Relaxed structures from a DFT study of interstitial Cr at the 90° Shockley partial in Si (Fd-3m)

They can include metastable forms and reference structures, such as a clean host or a free molecule. Learned potentials proposed many of the starting structures, and made any amorphous part.

The defect in the dipole's cell (CrSi576, charge +2, net moment 4.3 μB), relaxed in r2SCAN:
577
Lattice="18.8433 -18.9121 -0.0004 21.0148 18.9121 -0.0003 0 0 15.3992" pbc="T T T"
Si 16.458 -12.984 0.05
Si 23.082 -12.991 0.046
Si 18.674 -12.199 0.042
Si 25.256 -12.158 0.035
Si 11.931 -9.845 0.035
Si 14.169 -9.046 0.001
Si 9.706 -5.787 0.049
Si 30.718 5.814 0.039
Si 26.253 9.064 -0.001
Si 28.493 9.861 0.032
Si 15.173 12.166 0.029
Si 21.757 12.213 0.041
Si 17.348 12.996 0.041
Si 21.01 -16.151 0.107
Si 16.568 -15.344 0.096
Si 7.476 -6.653 0.054
Si 9.696 -3.372 0.07
Si 31.78 -2.904 0.109
Si 5.071 -2.749 0.112
Si 35.372 2.759 0.104
Si 8.647 2.896 0.129
Si 30.728 3.402 0.05
Si 4.345 3.568 0.105
Si 32.952 6.669 0.051
Si 23.972 12.999 0.051
Si 17.253 15.348 0.094
Si 23.874 15.359 0.097
Si 19.43 16.159 0.103
Si 37.971 -0.394 0.19
Si 2.487 0.403 0.198
Si 35.723 0.408 0.239
Si 4.742 -0.393 0.265
Si 31.363 -0.618 0.499
Si 9.09 0.618 0.533
Si 29.062 -0.621 1.417
Si 11.359 0.627 1.421
Si 15.739 -0.396 1.685
Si 22.394 -0.385 1.741
Si 18 0.395 1.745
Si 24.649 0.415 1.662
Si 26.371 -5.921 1.838
Si 26.431 -3.581 1.797
Si 13.147 -3.474 1.822
Si 19.894 -3.541 1.82
Si 28.65 -2.898 1.796
Si 15.446 -2.742 1.815
Si 22.128 -2.736 1.807
Si 18.282 2.745 1.809
Si 24.946 2.758 1.806
Si 11.775 2.909 1.78
Si 27.238 3.497 1.797
Si 13.989 3.596 1.796
Si 20.516 3.552 1.819
Si 14.052 5.934 1.838
Si 15.292 -9.836 1.93
Si 21.946 -9.841 1.916
Si 28.52 -9.797 1.86
Si 17.525 -9.055 1.917
Si 24.143 -9.036 1.904
Si 30.74 -6.785 1.854
Si 17.556 -6.69 1.873
Si 24.164 -6.69 1.861
Si 13.084 -5.854 1.878
Si 19.788 -5.901 1.862
Si 20.629 5.912 1.862
Si 27.326 5.876 1.874
Si 29.584 6.637 1.947
Si 16.258 6.703 1.859
Si 22.86 6.704 1.871
Si 9.686 6.799 1.856
Si 16.282 9.047 1.902
Si 22.898 9.067 1.917
Si 11.904 9.81 1.86
Si 18.479 9.852 1.915
Si 25.129 9.85 1.93
Si 17.701 -16.141 2.03
Si 19.899 -15.348 2.024
Si 13.092 -13.013 1.984
Si 19.787 -12.991 1.974
Si 15.322 -12.208 1.97
Si 21.986 -12.197 1.964
Si 10.814 -9.024 1.96
Si 10.827 -6.619 1.962
Si 32.922 -5.986 1.96
Si 6.32 -5.886 1.984
Si 32.868 -3.653 2.022
Si 6.247 -3.514 2.024
Si 35.006 -2.778 2.034
Si 8.468 -2.65 2.031
Si 31.99 2.695 1.995
Si 5.44 2.768 2.04
Si 34.22 3.525 2.03
Si 7.569 3.661 2.041
Si 7.507 5.992 1.967
Si 29.607 9.042 1.959
Si 18.446 12.207 1.962
Si 25.109 12.221 1.97
Si 20.644 13.002 1.972
Si 20.54 15.359 2.022
Si 22.738 16.152 2.03
Si 1.417 -0.4 2.118
Si 39.026 0.412 2.116
Si 34.724 -0.425 2.207
Si 5.808 0.421 2.213
Si 32.468 0.284 2.316
Si 8.088 -0.313 2.394
Cr 30.177 1.103 3.015
Si 12.372 -0.306 3.415
Si 27.881 0.29 3.491
Si 25.63 -0.422 3.593
Si 14.664 0.405 3.585
Si 29.649 -3.752 3.74
Si 16.548 -3.538 3.746
Si 23.181 -3.54 3.739
Si 18.809 -2.751 3.742
Si 25.403 -2.768 3.717
Si 12.024 -2.647 3.739
Si 19.075 -0.399 3.677
Si 21.329 0.411 3.677
Si 14.995 2.749 3.713
Si 28.3 2.693 3.746
Si 21.602 2.762 3.742
Si 17.216 3.539 3.736
Si 23.861 3.555 3.746
Si 10.773 3.757 3.73
Si 18.636 -9.84 3.848
Si 25.224 -9.824 3.834
Si 20.851 -9.051 3.836
Si 27.422 -9.049 3.787
Si 14.196 -6.666 3.808
Si 20.877 -6.692 3.793
Si 27.423 -6.729 3.768
Si 29.644 -6.057 3.769
Si 16.45 -5.902 3.793
Si 23.091 -5.895 3.782
Si 17.323 5.896 3.78
Si 23.966 5.917 3.793
Si 10.778 6.062 3.77
Si 12.998 6.74 3.766
Si 19.537 6.699 3.791
Si 26.219 6.682 3.808
Si 13.001 9.06 3.787
Si 19.572 9.059 3.835
Si 15.199 9.834 3.831
Si 21.787 9.852 3.847
Si 16.57 -15.344 3.949
Si 16.457 -12.985 3.902
Si 23.082 -12.991 3.896
Si 18.673 -12.2 3.892
Si 25.256 -12.158 3.885
Si 11.928 -9.846 3.885
Si 14.169 -9.048 3.851
Si 7.476 -6.653 3.904
Si 9.706 -5.787 3.899
Si 9.696 -3.372 3.919
Si 30.707 5.828 3.888
Si 32.953 6.665 3.904
Si 26.254 9.063 3.851
Si 28.493 9.86 3.884
Si 15.172 12.169 3.883
Si 21.757 12.213 3.892
Si 17.348 12.996 3.895
Si 23.972 12.999 3.901
Si 23.874 15.359 3.947
Si 21.01 -16.151 3.957
Si 31.785 -2.912 3.962
Si 5.072 -2.749 3.962
Si 2.487 0.403 4.049
Si 35.376 2.758 3.976
Si 8.647 2.896 3.979
Si 30.769 3.42 3.954
Si 4.345 3.568 3.955
Si 17.252 15.349 3.957
Si 19.428 16.16 3.957
Si 4.743 -0.393 4.114
Si 37.966 -0.394 4.053
Si 35.715 0.407 4.136
Si 31.371 -0.647 4.405
Si 9.09 0.618 4.383
Si 29.042 -0.61 5.292
Si 11.359 0.627 5.271
Si 15.74 -0.396 5.535
Si 28.647 -2.903 5.637
Si 22.388 -0.386 5.605
Si 18.001 0.395 5.596
Si 24.641 0.415 5.563
Si 11.775 2.909 5.63
Si 13.989 3.596 5.646
Si 28.519 -9.797 5.71
Si 30.739 -6.788 5.707
Si 17.556 -6.69 5.724
Si 24.162 -6.692 5.712
Si 13.084 -5.854 5.729
Si 19.788 -5.901 5.714
Si 26.37 -5.925 5.689
Si 26.428 -3.585 5.653
Si 13.147 -3.474 5.672
Si 19.893 -3.541 5.673
Si 15.446 -2.742 5.665
Si 22.128 -2.737 5.664
Si 18.282 2.745 5.659
Si 24.956 2.759 5.67
Si 27.255 3.501 5.711
Si 20.516 3.552 5.671
Si 14.052 5.935 5.687
Si 20.629 5.912 5.713
Si 27.331 5.879 5.733
Si 16.258 6.703 5.709
Si 22.86 6.704 5.723
Si 9.686 6.799 5.706
Si 11.904 9.808 5.71
Si 13.094 -13.01 5.838
Si 19.786 -12.991 5.824
Si 15.321 -12.205 5.821
Si 21.985 -12.198 5.814
Si 15.294 -9.834 5.781
Si 21.946 -9.842 5.766
Si 17.525 -9.053 5.768
Si 10.815 -9.023 5.812
Si 24.143 -9.037 5.754
Si 10.827 -6.619 5.811
Si 32.918 -5.982 5.812
Si 6.32 -5.886 5.834
Si 7.507 5.992 5.817
Si 29.592 6.634 5.817
Si 16.282 9.048 5.752
Si 29.61 9.039 5.81
Si 22.899 9.067 5.767
Si 18.479 9.852 5.765
Si 25.129 9.85 5.781
Si 18.446 12.207 5.814
Si 25.109 12.221 5.82
Si 20.644 13.002 5.823
Si 17.702 -16.141 5.883
Si 19.9 -15.347 5.874
Si 32.864 -3.649 5.888
Si 6.247 -3.514 5.874
Si 34.995 -2.762 5.889
Si 8.468 -2.649 5.881
Si 31.988 2.667 5.905
Si 5.44 2.767 5.89
Si 34.205 3.532 5.886
Si 7.569 3.661 5.891
Si 20.539 15.359 5.874
Si 22.738 16.152 5.88
Si 1.42 -0.4 5.969
Si 39.03 0.412 5.972
Si 34.63 -0.417 6.069
Si 5.809 0.421 6.063
Si 8.088 -0.313 6.243
Si 32.35 0.325 6.257
Si 12.372 -0.306 7.265
Si 28.034 0.322 7.282
Si 25.743 -0.397 7.444
Si 14.665 0.405 7.436
Si 19.072 -0.399 7.53
Si 21.323 0.412 7.536
Si 27.422 -9.049 7.637
Si 20.882 -6.688 7.643
Si 27.424 -6.729 7.619
Si 29.644 -6.053 7.618
Si 16.45 -5.901 7.644
Si 23.097 -5.887 7.632
Si 29.652 -3.747 7.588
Si 16.548 -3.538 7.596
Si 23.198 -3.53 7.591
Si 18.808 -2.751 7.594
Si 25.42 -2.74 7.569
Si 12.024 -2.647 7.589
Si 14.995 2.749 7.563
Si 28.403 2.658 7.602
Si 21.601 2.763 7.594
Si 17.217 3.539 7.586
Si 23.86 3.555 7.602
Si 10.773 3.757 7.58
Si 17.323 5.896 7.63
Si 23.967 5.917 7.644
Si 10.778 6.062 7.62
Si 12.998 6.74 7.616
Si 19.537 6.699 7.642
Si 13.001 9.06 7.638
Si 23.083 -12.991 7.746
Si 18.673 -12.2 7.742
Si 25.256 -12.158 7.735
Si 11.93 -9.845 7.736
Si 18.637 -9.839 7.698
Si 25.225 -9.824 7.684
Si 14.169 -9.046 7.701
Si 20.852 -9.048 7.686
Si 14.196 -6.665 7.658
Si 9.707 -5.787 7.748
Si 30.721 5.802 7.75
Si 26.219 6.685 7.663
Si 19.572 9.059 7.685
Si 26.254 9.065 7.702
Si 15.199 9.834 7.681
Si 21.787 9.852 7.697
Si 28.494 9.86 7.735
Si 15.171 12.169 7.732
Si 21.757 12.213 7.742
Si 17.345 13 7.744
Si 21.011 -16.151 7.808
Si 16.567 -15.345 7.801
Si 16.457 -12.985 7.752
Si 7.477 -6.653 7.753
Si 9.697 -3.372 7.769
Si 31.778 -2.885 7.823
Si 5.072 -2.749 7.812
Si 35.372 2.759 7.822
Si 8.647 2.896 7.828
Si 30.732 3.388 7.777
Si 4.345 3.568 7.805
Si 32.951 6.669 7.756
Si 23.972 12.999 7.751
Si 17.247 15.353 7.805
Si 23.874 15.359 7.797
Si 19.425 16.161 7.806
Si 37.953 -0.393 7.898
Si 2.489 0.404 7.9
Si 4.744 -0.393 7.965
Si 35.697 0.403 7.968
Si 31.334 -0.609 8.238
Si 9.09 0.618 8.232
Si 29.062 -0.616 9.127
Si 11.359 0.627 9.12
Si 15.739 -0.396 9.386
Si 22.409 -0.384 9.448
Si 17.999 0.396 9.449
Si 24.67 0.41 9.391
Si 26.369 -5.924 9.538
Si 26.431 -3.585 9.5
Si 13.147 -3.473 9.522
Si 19.897 -3.539 9.522
Si 28.645 -2.898 9.484
Si 15.446 -2.741 9.515
Si 22.133 -2.734 9.511
Si 18.281 2.745 9.509
Si 24.971 2.754 9.515
Si 11.775 2.909 9.479
Si 27.271 3.49 9.527
Si 13.988 3.596 9.495
Si 20.516 3.552 9.522
Si 14.052 5.935 9.537
Si 15.294 -9.835 9.631
Si 21.946 -9.842 9.616
Si 28.519 -9.798 9.56
Si 17.525 -9.053 9.617
Si 24.142 -9.037 9.604
Si 30.738 -6.787 9.555
Si 17.558 -6.689 9.573
Si 24.163 -6.692 9.562
Si 13.084 -5.854 9.579
Si 19.79 -5.899 9.563
Si 20.629 5.912 9.563
Si 27.338 5.87 9.579
Si 16.257 6.703 9.558
Si 22.861 6.704 9.574
Si 9.686 6.798 9.556
Si 16.282 9.047 9.601
Si 22.899 9.067 9.617
Si 11.904 9.809 9.56
Si 18.478 9.853 9.614
Si 25.13 9.851 9.631
Si 17.701 -16.141 9.732
Si 19.899 -15.348 9.724
Si 13.093 -13.013 9.686
Si 19.786 -12.991 9.673
Si 15.32 -12.206 9.671
Si 21.985 -12.198 9.664
Si 10.814 -9.022 9.661
Si 10.827 -6.619 9.662
Si 32.918 -5.982 9.661
Si 6.321 -5.886 9.684
Si 32.861 -3.651 9.733
Si 6.248 -3.514 9.723
Si 34.99 -2.759 9.737
Si 8.469 -2.65 9.73
Si 31.964 2.661 9.734
Si 5.441 2.767 9.74
Si 34.185 3.528 9.726
Si 7.57 3.661 9.741
Si 7.507 5.992 9.667
Si 29.595 6.635 9.66
Si 29.61 9.038 9.66
Si 18.444 12.208 9.662
Si 25.109 12.221 9.67
Si 20.642 13.003 9.672
Si 20.538 15.36 9.722
Si 22.737 16.152 9.729
Si 1.416 -0.4 9.817
Si 39.024 0.411 9.816
Si 34.625 -0.412 9.913
Si 5.811 0.421 9.912
Si 8.089 -0.313 10.093
Si 32.345 0.324 10.091
Si 12.37 -0.306 11.115
Si 28.045 0.32 11.118
Si 25.752 -0.394 11.287
Si 14.662 0.405 11.285
Si 29.651 -3.747 11.433
Si 16.55 -3.538 11.446
Si 23.201 -3.528 11.439
Si 18.81 -2.75 11.442
Si 25.422 -2.737 11.415
Si 12.024 -2.647 11.439
Si 19.079 -0.398 11.378
Si 21.334 0.41 11.379
Si 14.993 2.749 11.413
Si 28.398 2.66 11.441
Si 21.606 2.762 11.442
Si 17.214 3.539 11.435
Si 23.867 3.552 11.444
Si 10.773 3.757 11.43
Si 18.638 -9.839 11.547
Si 25.225 -9.824 11.534
Si 20.853 -9.047 11.536
Si 27.422 -9.049 11.487
Si 14.197 -6.665 11.508
Si 20.883 -6.688 11.493
Si 27.424 -6.729 11.467
Si 29.644 -6.052 11.468
Si 16.451 -5.901 11.493
Si 23.097 -5.885 11.481
Si 17.322 5.897 11.479
Si 23.97 5.915 11.492
Si 10.778 6.062 11.47
Si 12.997 6.74 11.466
Si 19.536 6.7 11.49
Si 26.223 6.681 11.507
Si 13 9.061 11.488
Si 19.572 9.059 11.534
Si 15.199 9.832 11.53
Si 21.786 9.852 11.546
Si 16.561 -15.346 11.647
Si 16.457 -12.986 11.601
Si 23.083 -12.991 11.595
Si 18.673 -12.2 11.592
Si 25.256 -12.158 11.585
Si 11.93 -9.845 11.584
Si 14.169 -9.046 11.551
Si 7.476 -6.653 11.603
Si 9.706 -5.787 11.598
Si 9.696 -3.372 11.619
Si 30.727 3.387 11.616
Si 30.719 5.802 11.595
Si 32.95 6.668 11.603
Si 26.256 9.061 11.55
Si 28.494 9.862 11.582
Si 15.172 12.165 11.579
Si 21.757 12.213 11.59
Si 17.345 13 11.592
Si 23.972 13 11.6
Si 17.246 15.353 11.65
Si 23.875 15.359 11.645
Si 21.011 -16.151 11.657
Si 31.778 -2.887 11.668
Si 5.072 -2.749 11.661
Si 37.953 -0.393 11.745
Si 2.489 0.404 11.746
Si 35.363 2.76 11.662
Si 8.647 2.896 11.678
Si 4.346 3.568 11.654
Si 19.424 16.161 11.655
Si 4.744 -0.393 11.813
Si 35.697 0.404 11.81
Si 31.337 -0.609 12.075
Si 9.09 0.618 12.083
Si 29.066 -0.615 12.967
Si 11.358 0.627 12.971
Si 15.738 -0.396 13.233
Si 24.675 0.409 13.235
Si 26.431 -3.585 13.346
Si 28.645 -2.896 13.33
Si 22.412 -0.384 13.297
Si 17.998 0.396 13.293
Si 11.775 2.909 13.33
Si 13.988 3.596 13.346
Si 28.519 -9.798 13.41
Si 30.737 -6.786 13.405
Si 17.558 -6.689 13.423
Si 24.163 -6.692 13.411
Si 13.084 -5.854 13.428
Si 19.791 -5.899 13.412
Si 26.369 -5.923 13.387
Si 13.147 -3.474 13.371
Si 19.898 -3.539 13.371
Si 15.446 -2.742 13.364
Si 22.134 -2.734 13.359
Si 18.28 2.745 13.356
Si 24.97 2.754 13.363
Si 27.27 3.489 13.369
Si 20.514 3.552 13.366
Si 14.052 5.935 13.387
Si 20.628 5.912 13.411
Si 27.336 5.869 13.427
Si 16.258 6.703 13.409
Si 22.86 6.704 13.419
Si 9.686 6.798 13.406
Si 11.903 9.81 13.411
Si 13.094 -13.011 13.532
Si 19.787 -12.991 13.523
Si 15.321 -12.205 13.519
Si 21.985 -12.197 13.513
Si 15.294 -9.835 13.48
Si 21.946 -9.842 13.466
Si 17.526 -9.053 13.467
Si 10.815 -9.023 13.51
Si 24.142 -9.037 13.453
Si 10.827 -6.619 13.511
Si 32.919 -5.989 13.508
Si 6.32 -5.885 13.533
Si 7.507 5.992 13.517
Si 29.593 6.638 13.503
Si 16.282 9.047 13.451
Si 29.609 9.041 13.508
Si 22.898 9.067 13.465
Si 18.479 9.852 13.463
Si 25.129 9.851 13.478
Si 18.446 12.207 13.509
Si 25.108 12.222 13.519
Si 20.644 13.002 13.521
Si 17.701 -16.14 13.577
Si 19.899 -15.347 13.573
Si 32.863 -3.659 13.573
Si 6.247 -3.513 13.573
Si 34.991 -2.763 13.585
Si 8.468 -2.65 13.58
Si 31.964 2.664 13.572
Si 5.44 2.767 13.59
Si 34.186 3.53 13.572
Si 7.57 3.66 13.591
Si 20.54 15.358 13.569
Si 22.738 16.152 13.578
Si 1.421 -0.4 13.664
Si 39.032 0.413 13.658
Si 34.632 -0.416 13.755
Si 5.808 0.421 13.762
Si 8.087 -0.313 13.943
Si 32.356 0.329 13.921
Si 12.371 -0.306 14.965
Si 28.051 0.321 14.961
Si 25.754 -0.397 15.132
Si 14.664 0.405 15.135
Si 19.073 -0.399 15.224
Si 21.324 0.411 15.22
Si 27.422 -9.049 15.337
Si 20.883 -6.688 15.342
Si 27.423 -6.729 15.316
Si 29.642 -6.049 15.319
Si 16.45 -5.902 15.342
Si 23.098 -5.886 15.33
Si 29.644 -3.743 15.283
Si 16.548 -3.538 15.295
Si 23.2 -3.528 15.288
Si 18.808 -2.751 15.29
Si 25.423 -2.739 15.262
Si 12.024 -2.647 15.288
Si 14.995 2.749 15.263
Si 28.397 2.662 15.288
Si 21.597 2.762 15.287
Si 17.217 3.539 15.285
Si 23.854 3.555 15.284
Si 10.773 3.757 15.28
Si 17.323 5.896 15.329
Si 23.965 5.917 15.34
Si 10.778 6.062 15.319
Si 12.997 6.74 15.316
Si 19.537 6.699 15.34
Si 13.001 9.06 15.337
Si 18.638 -9.838 15.397
Si 25.224 -9.824 15.384
Si 20.853 -9.047 15.385
Si 14.196 -6.666 15.357
Si 26.218 6.685 15.351
Si 19.572 9.059 15.384
Si 15.2 9.832 15.38
Si 21.787 9.852 15.396
